Relaxed structures from a DFT study of the reaction La-O + H2O → La-OH + H-O of one molecule with one La-O bond in amorphous La2Si2O7

They can include metastable forms, forms that only their symmetry keeps from distorting, and reference structures, such as a clean host or a free molecule. Many lattices were held, and may come from another functional. Learned potentials proposed many of the starting structures, and made any amorphous part.

A cell of the film (20 La, 70 O and 20 Si atoms), relaxed in r2SCAN+rVV10:
110
Lattice="11.8146 0.2902 0.0813 0.3112 12.132 0.1225 0.0809 0.1179 11.0929" pbc="T T T"
Si 0.502 2.506 0.077
O 7.097 2.501 0.242
O 6.579 8.301 0.32
O 3.95 8.604 0.25
La 8.489 6.876 0.507
Si 5.184 7.503 0.557
O 10.917 11.251 0.691
O 11.146 1.905 0.81
O 9.982 8.818 0.776
La 3.409 3.119 1.032
Si 3.55 10.036 1.011
O 1.034 3.557 1.182
O 4.913 10.835 1.3
O 7.877 11.754 1.427
O 7.326 4.925 1.539
La 0.602 5.822 1.463
Si 6.978 3.338 1.678
La 0.868 11.954 1.949
O 5.497 2.843 2.131
O 3.175 5.226 2.188
O 5.05 7.218 2.166
O 2.784 9.704 2.431
La 5.682 0.381 2.596
O 2.947 1.184 2.584
La 9.583 10.445 2.648
O 1.288 7.491 2.708
O 8.053 2.827 2.807
O 8.32 7.655 2.765
Si 4.198 6.109 3.044
O 11.986 10.16 3.118
O 10.065 0.359 3.17
O 10.701 5.777 3.199
Si 1.486 8.958 3.25
O 6.857 9.895 3.4
O 5.348 5.193 3.832
La 7.904 5.48 3.846
Si 7.578 8.552 3.9
Si 2.768 0.452 4.032
O 3.612 7.026 4.221
O 1.64 11.859 4.217
O 4.372 11.599 4.323
La 4.66 9.195 4.369
O 6.821 0.6 4.598
La 9.143 1.716 4.582
Si 10.94 5.738 4.799
O 6.645 7.597 4.762
O 2.033 9.006 4.791
O 8.92 9.152 4.764
O 4.575 3.16 5.197
O 2.702 1.449 5.343
O 0.581 4.983 5.293
Si 5.28 4.61 5.375
O 9.656 4.878 5.37
O 10.853 7.32 5.405
O 6.845 4.409 5.764
Si 9.761 8.392 5.936
La 2.321 6.81 6.131
Si 6.452 0.537 6.172
Si 3.86 2.157 6.223
La 0.973 10.522 6.262
O 4.411 5.445 6.437
O 10.838 12.269 6.541
O 5.007 1.086 6.699
O 4.666 9.284 6.689
O 7.788 1.225 6.796
O 10.393 2.671 6.829
O 8.719 7.52 6.822
O 10.446 9.491 6.88
O 6.728 11.091 6.855
La 0.75 3.507 7.184
O 1.225 8.373 7.42
Si 10.896 1.287 7.545
O 3.142 2.729 7.542
La 8.429 3.973 7.575
Si 5.712 9.993 7.658
O 0.653 1.187 7.763
La 9.079 11.274 7.894
O 2.346 10.962 8.008
O 1.296 5.556 8.091
Si 7.855 7.599 8.215
O 6.913 8.963 8.213
O 10.463 5.197 8.312
O 7.174 6.158 8.376
O 3.349 6.917 8.642
La 11.253 7.558 8.661
O 10.038 0.84 8.835
O 6.451 3.228 8.845
La 5.06 5.178 8.788
La 2.903 0.602 9.014
O 5.094 10.696 8.983
La 2.435 9.129 9.3
Si 2.237 5.953 9.384
O 8.944 7.855 9.382
O 7.114 0.703 9.62
Si 10.478 4.577 9.828
O 11.669 9.651 9.773
O 9.236 3.574 9.91
O 11.889 3.695 9.889
Si 6.313 2.076 9.976
O 2.945 4.684 10.067
O 9.186 10.691 10.107
O 1.301 6.913 10.308
O 4.773 1.815 10.418
O 1.845 1.669 10.831
O 5.236 6.294 10.797
Si 10.551 10.103 10.833
La 6.814 10.684 10.795
O 10.572 5.797 10.899
La 9.199 1.197 11.037
O 2.586 10.905 11.133

A cell of the film with the gas or its products, at a minimum along the reaction's path (2 H, 20 La, 71 O and 20 Si atoms), relaxed in r2SCAN+rVV10:
113
Lattice="11.8269 -0.1896 -0.4347 -0.1991 11.0832 0.3887 -0.4164 0.3654 11.9932" pbc="T T T"
O 4.852 0.025 -0.079
La 5.883 4.285 0.154
O 10.498 5.838 0.52
O 3.427 3.732 0.696
O 0.661 4.063 0.867
O 4.821 6.52 1.044
La 11.562 1.089 1.312
La 7.641 9.956 1.302
O 9.706 8.466 1.547
Si 2.123 3.92 1.646
O 6.463 2.564 1.717
O 8.678 0.936 1.817
La 3.972 1.158 1.891
O 7.083 7.692 1.922
O 1.012 8.408 1.943
O 1.516 11.093 2.247
O 1.881 2.432 2.28
La 8.913 6.124 2.337
Si 5.814 6.801 2.328
Si 7.825 2.12 2.519
O 3.398 9.567 2.582
O 8.927 3.422 2.671
O 6.351 5.313 2.677
Si 1.736 9.597 2.777
O 2.199 4.964 2.865
O 5.861 10.155 2.867
O 11.015 10.292 3.003
Si 10.072 8.962 3.057
O 11.312 2.235 3.39
O 10.872 4.961 3.423
O 4.934 7.589 3.432
Si 4.695 9.199 3.479
Si 10.281 3.454 3.674
O 8.697 9.495 3.745
La 1.043 6.779 3.822
O 4.171 2.252 3.911
O 10.752 7.718 3.859
O 7.354 1.81 4.058
O 1.544 9.196 4.344
La 5.804 3.855 4.631
La 2.08 2.969 4.651
O 8.438 6.347 4.728
O 4.609 9.672 5.019
La 6.98 10.544 5.088
O 9.828 3.457 5.223
La 10.864 10.552 5.448
O 3.664 4.508 5.542
O 1.133 5.211 5.798
O 2.891 7.096 5.853
La 10.477 5.598 6.028
O 6.107 6.033 6.021
Si 7.549 6.796 6.016
O 1.487 0.26 6.078
Si 2.661 5.556 6.295
O 7.228 8.385 6.338
O 8.855 11.008 6.33
La 2.778 9.452 6.387
O 7.168 3.438 6.644
O 11.382 1.248 6.707
La 9.137 2.004 6.95
O 1.927 2.696 7.006
O 6.757 0.232 7.247
O 10.538 9.051 7.244
Si 1.151 1.295 7.319
O 8.505 6.314 7.297
O 3.839 11.117 7.677
Si 5.355 0.703 7.851
O 5.195 2.382 7.88
O 3.025 5.426 7.904
O 10.309 4.01 8.003
La 5.046 6.877 7.954
Si 6.487 3.41 8.086
O -0.088 6.958 8.204
La 8.333 9.517 8.285
Si 11.149 8.136 8.425
O 3.261 8.444 8.558
O 1.732 0.917 8.784
O 6.107 4.8 8.788
O 9.562 0.367 8.877
La 2.98 3.206 8.99
O 7.63 2.658 9.081
Si 11.311 3.765 9.239
O 6.855 7.766 9.27
O 5.197 0.401 9.479
O 9.895 7.837 9.471
O 1.013 4.429 9.612
La 8.418 5.705 9.581
O 11.4 2.18 9.684
La 1.807 6.774 9.697
O 0.507 9.003 9.762
Si 10.356 0.972 10.113
La 2.768 10.226 10.053
O 10.521 4.619 10.44
O 4.2 6.326 10.532
Si 7.865 2.48 10.735
O 4.795 2.787 10.681
Si 5.269 1.259 10.886
H 1.172 2.136 10.95
Si 6.87 8.075 10.892
O 9.334 1.879 11.067
O 7.917 9.273 11.138
O 6.875 1.276 11.246
O 2.123 2.138 11.196
O 7.627 3.933 11.325
O 5.371 8.635 11.317
O 7.179 6.607 11.531
O 2.754 8.352 11.451
O 0.373 6.766 11.58
Si 4.137 7.578 11.583
O 10.864 11.064 11.551
H 2.345 2.968 11.727
Si 11.232 5.434 11.7
La 10.857 8.611 11.667

A cell of the film with the gas or its products, at a minimum along the reaction's path (2 H, 20 La, 71 O and 20 Si atoms), relaxed in r2SCAN+rVV10:
113
Lattice="11.8269 -0.1896 -0.4347 -0.1991 11.0832 0.3887 -0.4164 0.3654 11.9932" pbc="T T T"
O 5.223 -0.004 0.123
La 5.998 4.32 0.116
O 10.359 5.877 0.397
O 3.182 3.861 0.485
O 0.451 4.061 0.947
O 4.813 6.487 1.034
La 11.496 1.098 1.297
La 7.521 9.986 1.279
O 9.658 8.525 1.512
Si 1.959 3.949 1.613
O 6.506 2.607 1.676
O 8.697 0.949 1.762
La 3.93 1.08 1.828
O 7.043 7.703 1.929
O 0.989 8.414 1.962
O 1.868 2.451 2.213
La 8.906 6.17 2.349
Si 5.788 6.792 2.328
O 1.487 11.096 2.282
Si 7.85 2.131 2.483
O 8.952 3.43 2.638
O 3.367 9.577 2.649
O 6.355 5.314 2.675
O 2.183 5 2.788
Si 1.692 9.6 2.818
Si 10.029 8.993 3.028
O 5.842 10.106 2.963
O 11 10.302 2.999
O 11.329 2.255 3.374
O 10.882 4.982 3.388
O 4.871 7.547 3.427
Si 4.662 9.158 3.542
Si 10.294 3.475 3.648
O 4.165 2.241 3.842
La 1.039 6.772 3.844
O 10.704 7.713 3.786
O 8.677 9.529 3.755
O 7.367 1.803 4.014
O 1.495 9.182 4.381
La 2.1 2.922 4.639
La 5.8 3.841 4.599
O 8.43 6.35 4.722
O 4.585 9.586 5.095
La 6.954 10.548 5.118
O 9.821 3.481 5.191
La 10.843 10.557 5.434
O 3.652 4.496 5.501
O 1.122 5.162 5.79
O 2.851 7.064 5.892
O 1.496 0.293 6.017
La 10.479 5.611 6.015
O 6.104 6.038 6.019
Si 7.544 6.802 6.013
Si 2.646 5.506 6.311
O 7.247 8.393 6.33
O 8.838 11.028 6.343
La 2.739 9.436 6.427
O 11.39 1.269 6.645
O 7.131 3.408 6.612
La 9.166 2.031 6.938
O 1.968 2.687 7.029
O 10.559 9.067 7.24
O 6.74 0.213 7.344
Si 1.156 1.299 7.283
O 8.507 6.311 7.285
O 3.829 11.113 7.721
Si 5.334 0.701 7.925
O 10.367 4.041 7.931
O 3.03 5.361 7.912
La 5.012 6.846 7.947
O 5.211 2.382 7.97
Si 6.504 3.42 8.08
O -0.087 6.963 8.206
La 8.323 9.536 8.298
Si 11.149 8.141 8.423
O 3.22 8.43 8.574
O 1.683 0.856 8.751
O 6.141 4.811 8.791
O 9.58 0.362 8.874
O 7.728 2.736 9.039
La 2.927 3.093 9.118
Si 11.331 3.77 9.19
O 6.822 7.78 9.249
O 9.887 7.852 9.463
O 5.101 0.425 9.559
O 11.424 2.182 9.557
O 1.034 4.437 9.632
La 8.424 5.741 9.566
La 1.796 6.742 9.716
O 0.497 8.989 9.786
Si 10.427 0.985 10.067
La 2.721 10.201 10.053
O 10.51 4.616 10.376
O 4.196 6.323 10.52
Si 7.972 2.514 10.686
O 4.853 2.796 10.794
Si 5.367 1.276 10.948
Si 6.828 8.089 10.869
O 9.44 1.923 11.042
O 7 1.283 11.118
O 7.869 9.287 11.12
H 1.463 1.708 11.245
O 2.399 1.963 11.324
O 7.705 3.951 11.308
O 5.332 8.638 11.313
O 7.128 6.617 11.507
O 2.728 8.329 11.472
O 10.954 11.089 11.506
O 0.352 6.732 11.623
Si 4.117 7.561 11.583
Si 11.133 5.439 11.673
La 10.847 8.623 11.666
H 2.57 3.357 11.939

A cell of the film after the reaction (2 H, 20 La, 71 O and 20 Si atoms), relaxed in r2SCAN+rVV10:
113
Lattice="11.8269 -0.1896 -0.4347 -0.1991 11.0832 0.3887 -0.4164 0.3654 11.9932" pbc="T T T"
La 6.081 4.288 0.053
O 5.433 -0.052 0.213
O 10.29 5.873 0.307
O 3.108 4.379 0.53
H 3.473 5.257 0.779
O 0.372 4.079 0.959
O 4.781 6.475 1.003
La 11.489 1.104 1.264
La 7.513 9.981 1.315
O 6.566 2.628 1.644
Si 1.884 4.024 1.605
O 9.684 8.39 1.592
La 3.931 1.048 1.728
O 8.745 0.965 1.72
O 7.001 7.688 1.92
O 1.67 0.042 1.973
O 1.974 2.477 1.991
O 0.975 8.433 1.995
La 8.848 6.133 2.292
Si 5.75 6.777 2.318
Si 7.896 2.138 2.458
O 8.989 3.445 2.598
O 6.309 5.294 2.645
O 3.357 9.591 2.661
O 2.035 4.953 2.896
Si 1.681 9.615 2.854
O 5.844 10.06 3.008
O 10.949 10.306 2.964
Si 10.012 8.969 3.077
O 11.419 2.37 3.274
O 10.849 5.074 3.363
O 4.81 7.52 3.404
Si 10.336 3.534 3.599
Si 4.64 9.136 3.563
O 8.629 9.534 3.726
O 4.172 2.238 3.773
La 1.034 6.809 3.931
O 7.413 1.795 3.985
O 10.731 7.826 3.994
O 1.502 9.199 4.416
La 2.116 2.891 4.589
La 5.779 3.826 4.577
O 8.395 6.351 4.676
O 9.856 3.499 5.138
O 4.569 9.534 5.123
La 6.931 10.544 5.134
La 10.858 10.481 5.419
O 3.631 4.479 5.476
O 1.094 5.135 5.821
O 1.515 0.333 5.9
O 2.803 7.036 5.902
La 10.475 5.645 5.986
O 6.089 6.029 6.004
Si 7.527 6.795 5.981
Si 2.628 5.465 6.33
O 7.246 8.386 6.318
O 8.841 10.996 6.332
O 11.387 1.286 6.513
La 2.735 9.434 6.467
O 7.084 3.368 6.587
La 9.181 2.036 6.861
O 1.996 2.683 7.028
Si 1.148 1.305 7.181
O 8.5 6.297 7.248
O 10.588 9.053 7.256
O 6.724 0.185 7.383
O 3.809 11.134 7.746
O 10.389 4.029 7.883
O 3.051 5.325 7.92
Si 5.324 0.681 7.974
La 5.011 6.822 7.957
O 5.221 2.362 8.064
Si 6.512 3.401 8.078
O -0.086 6.936 8.227
La 8.338 9.536 8.283
Si 11.157 8.118 8.44
O 1.587 0.775 8.642
O 3.233 8.391 8.566
O 9.631 0.358 8.827
O 6.183 4.793 8.807
O 7.795 2.746 8.985
Si 11.347 3.767 9.145
La 2.82 2.93 9.225
O 6.86 7.778 9.269
La 8.447 5.738 9.531
O 9.883 7.841 9.461
O 5.071 0.378 9.604
O 1.053 4.428 9.627
La 1.824 6.72 9.711
O 0.499 8.958 9.812
O -0.346 2.366 9.934
Si 10.49 0.975 10.014
La 2.639 10.226 10.086
O 10.522 4.606 10.328
O 4.259 6.344 10.495
Si 8.034 2.497 10.624
O 4.794 2.723 10.9
Si 6.886 8.077 10.889
Si 5.413 1.23 10.974
O 7.051 1.274 11.025
O 9.501 1.912 10.993
O 2.49 1.317 11.206
O 7.95 9.245 11.179
H 1.53 1.164 11.276
O 7.756 3.925 11.266
O 5.398 8.649 11.338
O 7.145 6.593 11.524
Si 4.17 7.59 11.54
O 2.764 8.323 11.46
O 11.019 11.084 11.461
Si 11.096 5.444 11.637
O 0.338 6.733 11.628
La 10.817 8.607 11.686

A cell of the film with the gas or its products, at a minimum along the reaction's path (2 H, 20 La, 71 O and 20 Si atoms), relaxed in r2SCAN+rVV10:
113
Lattice="11.8146 0.2902 0.0813 0.3112 12.132 0.1225 0.0809 0.1179 11.0929" pbc="T T T"
Si 0.49 2.479 0.11
O 6.987 2.58 0.126
O 4.054 8.541 0.264
O 6.687 8.248 0.411
La 8.589 6.823 0.595
Si 5.287 7.446 0.594
O 10.109 8.739 0.719
O 10.919 11.239 0.668
O 11.113 1.94 0.912
Si 3.607 9.965 1.03
La 3.424 3.048 1.072
O 1.049 3.542 1.189
O 4.942 10.814 1.302
La 0.737 5.827 1.429
O 7.926 11.615 1.406
Si 7.003 3.2 1.671
O 7.517 4.75 1.763
La 0.902 11.897 1.954
O 5.501 2.815 2.162
O 3.215 5.196 2.209
O 5.134 7.139 2.196
H 10.877 2.699 2.443
O 8.03 2.226 2.475
O 2.872 9.582 2.455
La 5.794 0.322 2.628
O 2.901 1.155 2.589
La 9.677 10.306 2.61
O 1.331 7.392 2.822
O 8.412 7.793 2.854
O 12.066 10.074 3.041
Si 4.236 6.074 3.076
O 10.802 5.715 3.214
H 10.824 4.054 3.257
Si 1.549 8.887 3.276
O 10.446 12.315 3.308
O 10.787 3.059 3.362
O 6.797 9.94 3.451
O 5.369 5.15 3.875
Si 2.766 0.417 4.037
La 7.868 5.614 3.98
Si 7.587 8.653 3.972
O 3.666 7.009 4.245
O 1.661 11.775 4.217
O 4.386 11.593 4.329
La 4.647 9.21 4.417
La 9.188 1.587 4.535
O 6.78 0.567 4.664
Si 10.957 5.874 4.83
O 6.684 7.635 4.801
O 2.063 8.989 4.824
O 8.855 9.319 4.886
O 4.572 3.087 5.197
O 10.804 7.492 5.245
O 2.672 1.408 5.352
Si 5.301 4.517 5.395
O 9.659 5.071 5.438
O 0.578 5.157 5.392
O 6.879 4.304 5.732
Si 9.756 8.487 5.968
Si 6.416 0.505 6.232
Si 3.828 2.114 6.236
La 2.403 6.798 6.181
La 0.955 10.5 6.282
O 4.461 5.361 6.471
O 10.845 12.283 6.601
O 4.656 9.203 6.748
O 4.958 1.041 6.753
O 7.752 1.188 6.855
O 10.385 2.681 6.86
O 8.776 7.564 6.865
O 10.489 9.524 6.938
O 6.693 11.051 6.911
La 0.712 3.532 7.174
O 1.264 8.342 7.441
O 3.102 2.724 7.534
Si 10.881 1.305 7.609
La 8.446 3.941 7.586
Si 5.706 9.929 7.705
O 0.637 1.216 7.826
La 9.067 11.306 7.929
O 2.348 10.969 7.99
O 1.331 5.54 8.147
Si 7.862 7.543 8.234
O 10.504 5.183 8.336
O 7.155 6.107 8.258
O 6.919 8.912 8.268
O 6.435 3.149 8.723
O 3.414 6.884 8.663
La 11.285 7.563 8.705
La 5.085 5.112 8.829
O 10.002 0.884 8.897
La 2.856 0.617 9.009
O 5.055 10.605 9.027
La 2.534 9.131 9.275
Si 2.28 5.957 9.417
O 8.923 7.7 9.443
O 7.069 0.654 9.659
O 11.728 9.68 9.733
Si 6.261 2.05 9.903
O 11.878 3.641 9.914
Si 10.499 4.574 9.854
O 9.214 3.633 9.969
O 9.198 10.592 10.091
O 2.964 4.708 10.156
O 4.703 1.847 10.324
O 1.367 6.962 10.322
O 5.404 6.237 10.827
Si 10.602 10.087 10.799
La 6.828 10.604 10.796
O 1.791 1.586 10.886
O 10.66 5.791 10.925
La 9.116 1.203 11.16
O 2.604 10.807 11.174

A cell of the film with the gas or its products, at a minimum along the reaction's path (2 H, 20 La, 71 O and 20 Si atoms), relaxed in r2SCAN+rVV10:
113
Lattice="11.8146 0.2902 0.0813 0.3112 12.132 0.1225 0.0809 0.1179 11.0929" pbc="T T T"
Si 0.532 2.492 0.063
O 3.974 8.583 0.246
O 7.137 2.473 0.328
O 6.601 8.244 0.304
La 8.546 6.869 0.536
Si 5.198 7.466 0.558
O 10.981 11.217 0.689
O 11.204 1.844 0.774
O 10.06 8.789 0.757
Si 3.588 10.011 1.014
La 3.426 3.1 1.067
O 1.025 3.53 1.204
O 4.949 10.809 1.307
La 0.645 5.822 1.441
O 7.922 11.657 1.435
O 7.314 4.953 1.547
Si 6.979 3.365 1.734
La 1.027 11.952 1.893
O 5.5 2.844 2.162
O 3.186 5.219 2.208
O 5.069 7.205 2.171
O 2.808 9.693 2.433
La 5.761 0.341 2.632
O 2.944 1.137 2.574
La 9.653 10.358 2.615
O 1.269 7.52 2.676
O 8.357 7.771 2.773
O 8.034 2.933 2.909
O 9.941 0.418 2.986
H 10.583 1.213 3.071
Si 4.217 6.103 3.055
O 12.007 10.197 3.134
H 11.518 3.097 3.224
O 10.692 5.783 3.154
Si 1.495 8.968 3.257
O 6.808 9.938 3.447
O 11.289 2.353 3.803
O 5.373 5.193 3.844
La 7.909 5.529 3.855
Si 7.567 8.61 3.923
Si 2.799 0.426 4.041
O 3.623 7.022 4.224
O 1.723 11.748 4.214
O 4.431 11.613 4.342
La 4.645 9.204 4.395
O 6.808 0.667 4.652
La 9.154 1.959 4.744
Si 10.933 5.756 4.755
O 6.655 7.607 4.752
O 2.029 8.981 4.8
O 8.88 9.228 4.816
O 4.591 3.153 5.195
O 2.709 1.441 5.333
O 9.683 4.85 5.346
O 0.591 5.073 5.254
O 10.768 7.337 5.339
Si 5.314 4.593 5.381
O 6.883 4.381 5.757
Si 9.725 8.41 5.947
La 2.352 6.797 6.145
Si 6.442 0.575 6.218
Si 3.85 2.168 6.22
La 0.971 10.534 6.259
O 4.457 5.433 6.448
O 10.824 12.304 6.564
O 4.679 9.28 6.721
O 4.986 1.107 6.752
O 8.695 7.528 6.84
O 7.762 1.26 6.879
O 10.446 9.481 6.899
O 6.72 11.118 6.883
O 10.329 2.686 6.983
La 0.699 3.5 7.068
O 1.241 8.368 7.412
O 3.113 2.762 7.519
Si 10.896 1.282 7.608
La 8.402 4.027 7.67
Si 5.717 10.012 7.681
O 0.661 1.203 7.755
La 9.077 11.285 7.904
O 2.354 10.973 8.004
O 1.29 5.516 8.069
Si 7.841 7.607 8.243
O 6.931 8.997 8.249
O 10.458 5.207 8.337
O 7.127 6.181 8.391
O 3.338 6.885 8.627
La 11.259 7.558 8.649
La 5.028 5.136 8.815
O 10.087 0.772 8.902
O 6.493 3.242 8.933
La 2.927 0.622 8.986
O 5.088 10.708 9.004
La 2.46 9.123 9.281
Si 2.216 5.926 9.367
O 8.947 7.823 9.402
O 7.13 0.695 9.686
O 11.714 9.648 9.745
Si 10.51 4.568 9.847
O 11.918 3.687 9.884
Si 6.346 2.075 10.05
O 9.263 3.573 9.956
O 2.916 4.675 10.09
O 9.218 10.652 10.11
O 1.292 6.909 10.28
O 4.792 1.843 10.453
O 1.89 1.664 10.836
O 5.199 6.253 10.812
Si 10.606 10.092 10.814
La 6.84 10.643 10.8
O 10.612 5.787 10.92
La 9.231 1.15 11.098
O 2.617 10.894 11.15

A cell of the film after the reaction (2 H, 20 La, 71 O and 20 Si atoms), relaxed in r2SCAN+rVV10:
113
Lattice="11.8146 0.2902 0.0813 0.3112 12.132 0.1225 0.0809 0.1179 11.0929" pbc="T T T"
Si 0.494 2.475 0.107
O 3.958 8.552 0.223
O 7.111 2.462 0.298
O 6.587 8.218 0.256
La 8.556 6.866 0.54
Si 5.189 7.442 0.535
O 10.955 11.232 0.656
O 10.007 8.831 0.777
O 11.146 1.874 0.89
La 3.447 3.099 1.043
Si 3.589 9.987 0.977
O 1.073 3.518 1.193
O 4.947 10.789 1.266
La 0.637 5.787 1.418
O 7.965 11.67 1.422
O 7.332 4.931 1.556
Si 7.018 3.332 1.73
La 1.056 11.891 1.787
O 5.536 2.827 2.177
O 3.204 5.208 2.178
O 5.076 7.205 2.152
H 10.29 1.296 2.413
O 2.791 9.713 2.399
O 3.004 1.134 2.524
La 5.752 0.329 2.615
O 1.266 7.53 2.609
La 9.644 10.395 2.603
O 8.126 2.877 2.849
O 8.352 7.793 2.764
O 10.123 0.533 3.007
Si 4.223 6.099 3.031
O 10.623 5.836 3.084
O 11.999 10.203 3.114
Si 1.486 8.964 3.22
O 6.778 9.941 3.409
O 5.386 5.204 3.822
La 7.933 5.535 3.833
Si 7.549 8.627 3.901
Si 2.799 0.446 3.99
O 3.606 7.017 4.19
O 1.643 11.901 4.158
O 4.371 11.57 4.316
H 0.362 1.491 4.445
La 4.634 9.186 4.392
O 6.795 0.632 4.609
Si 10.938 5.797 4.672
O 6.653 7.617 4.739
La 9.329 2.008 4.775
O 11.607 2.531 4.783
O 2.023 9.006 4.761
O 8.839 9.274 4.81
O 0.628 5.204 5.125
O 4.628 3.17 5.193
O 2.745 1.468 5.275
O 9.762 4.814 5.306
O 10.699 7.358 5.269
Si 5.338 4.615 5.362
O 6.912 4.417 5.728
Si 9.692 8.431 5.919
La 2.351 6.777 6.125
Si 6.453 0.568 6.176
Si 3.874 2.174 6.198
La 0.958 10.523 6.248
O 4.481 5.457 6.424
O 10.805 12.315 6.545
O 5.002 1.105 6.72
O 4.675 9.268 6.721
O 7.781 1.242 6.83
La 0.637 3.414 6.763
O 8.685 7.549 6.84
O 10.445 9.49 6.859
O 6.712 11.113 6.856
O 10.249 2.672 7.144
O 1.216 8.359 7.377
O 3.099 2.743 7.481
Si 10.894 1.257 7.627
O 0.665 1.176 7.699
La 8.368 4.044 7.679
Si 5.71 10.019 7.671
La 9.059 11.261 7.858
O 1.258 5.428 7.968
O 2.333 10.94 7.992
Si 7.832 7.62 8.249
O 6.934 9.017 8.251
O 10.404 5.211 8.354
O 7.105 6.202 8.393
O 3.28 6.833 8.588
La 11.236 7.513 8.601
La 5 5.137 8.794
O 10.147 0.657 8.917
O 6.457 3.233 8.91
La 2.864 0.634 8.954
O 5.087 10.717 8.993
Si 2.156 5.831 9.286
La 2.43 9.072 9.259
O 8.947 7.826 9.402
O 7.11 0.692 9.655
Si 10.488 4.536 9.845
O 11.693 9.594 9.759
O 11.872 3.638 9.924
Si 6.313 2.066 10.026
O 9.232 3.542 9.953
O 2.897 4.616 10.032
O 9.195 10.64 10.073
O 1.233 6.812 10.21
O 4.762 1.825 10.431
O 5.167 6.218 10.809
Si 10.575 10.088 10.794
La 6.835 10.624 10.775
O 1.797 1.574 10.864
O 10.578 5.747 10.934
La 9.198 1.159 11
O 2.613 10.858 11.106

A cell of the film after the reaction (2 H, 20 La, 71 O and 20 Si atoms), relaxed in r2SCAN+rVV10:
113
Lattice="11.8269 -0.1896 -0.4347 -0.1991 11.0832 0.3887 -0.4164 0.3654 11.9932" pbc="T T T"
La 5.786 4.314 0.098
O 10.521 5.781 0.49
O 3.496 3.646 0.761
O 0.684 3.971 0.785
O 4.733 6.622 0.985
La 11.557 1.074 1.302
La 7.807 9.989 1.298
Si 2.128 3.864 1.609
O 6.339 2.593 1.698
O 1.096 8.338 1.713
O 9.865 8.311 1.717
La 3.968 1.206 1.754
O 7.049 7.744 1.783
O 8.597 1.016 1.857
La 8.786 6.102 2.132
O 1.513 11.041 2.089
Si 5.766 6.892 2.241
O 1.921 2.389 2.301
O 3.509 9.598 2.25
Si 7.715 2.202 2.511
Si 1.866 9.524 2.487
O 6.257 5.391 2.614
O 8.787 3.533 2.65
O 5.919 10.288 2.659
O 2.12 4.955 2.794
O 10.937 10.358 3.074
O 11.265 2.474 3.184
Si 10.092 8.959 3.205
Si 4.743 9.347 3.279
O 10.721 5.138 3.374
O 4.988 7.738 3.381
Si 10.188 3.599 3.593
La 1.009 6.815 3.723
O 8.61 9.444 3.675
H 1.545 0.214 3.793
O 1.719 9.098 4.043
O 7.249 1.927 4.057
O 4.204 2.129 4.079
O 10.864 7.957 4.238
O 8.328 6.433 4.627
O 1.589 0.548 4.706
H 4.28 1.407 4.73
La 1.826 2.99 4.686
La 5.833 4.042 4.682
O 4.566 9.963 4.755
La 7.041 10.636 4.994
O 9.832 3.526 5.163
O 3.615 4.534 5.471
La 11.045 10.494 5.604
O 2.791 7.143 5.665
O 1.084 5.208 5.755
La 10.403 5.744 5.934
Si 7.474 6.891 5.935
O 6.042 6.096 5.975
Si 2.624 5.624 6.179
La 2.74 9.555 6.175
O 8.947 11.097 6.213
O 7.101 8.467 6.273
O 7.249 3.53 6.627
O 11.543 1.368 6.658
La 9.219 2.045 6.923
O 2.188 2.357 6.928
O 6.82 0.292 7.198
O 8.437 6.432 7.215
O 10.372 9.02 7.312
O 3.941 11.198 7.334
Si 1.215 1.229 7.615
Si 5.367 0.754 7.697
O 5.217 2.433 7.739
O 1.204 10.716 7.658
O 2.985 5.54 7.793
Si 6.497 3.44 8.035
O 10.239 4.134 7.952
La 5.018 6.973 7.956
O -0.127 6.988 8.159
La 8.248 9.524 8.238
Si 11.046 8.097 8.444
O 3.237 8.468 8.39
O 6.074 4.826 8.726
O 9.498 0.302 8.835
La 3.016 3.361 8.869
O 7.583 2.653 9.059
O 1.755 1.347 9.166
Si 11.243 3.773 9.171
O 5.066 0.427 9.306
O 6.863 7.765 9.291
O 0.959 4.406 9.518
La 8.397 5.676 9.497
O 9.814 7.721 9.483
O 11.15 2.194 9.553
La 1.754 6.796 9.633
O 0.366 8.958 9.834
La 2.559 10.251 9.806
Si 10.239 0.949 10.091
O 10.485 4.601 10.41
O 4.724 2.853 10.515
O 4.167 6.384 10.472
Si 5.086 1.289 10.714
Si 7.726 2.435 10.721
Si 6.89 8.053 10.919
O 9.158 1.758 11.075
O 6.669 1.248 11.194
O 7.993 9.195 11.206
O 7.521 3.889 11.321
O 2.742 8.447 11.294
O 5.395 8.664 11.271
O 7.171 6.571 11.544
O 0.398 6.696 11.543
Si 4.108 7.667 11.501
O 10.76 11.056 11.54
La 10.81 8.563 11.623
O 4.038 0.561 11.657
Si 11.248 5.372 11.66
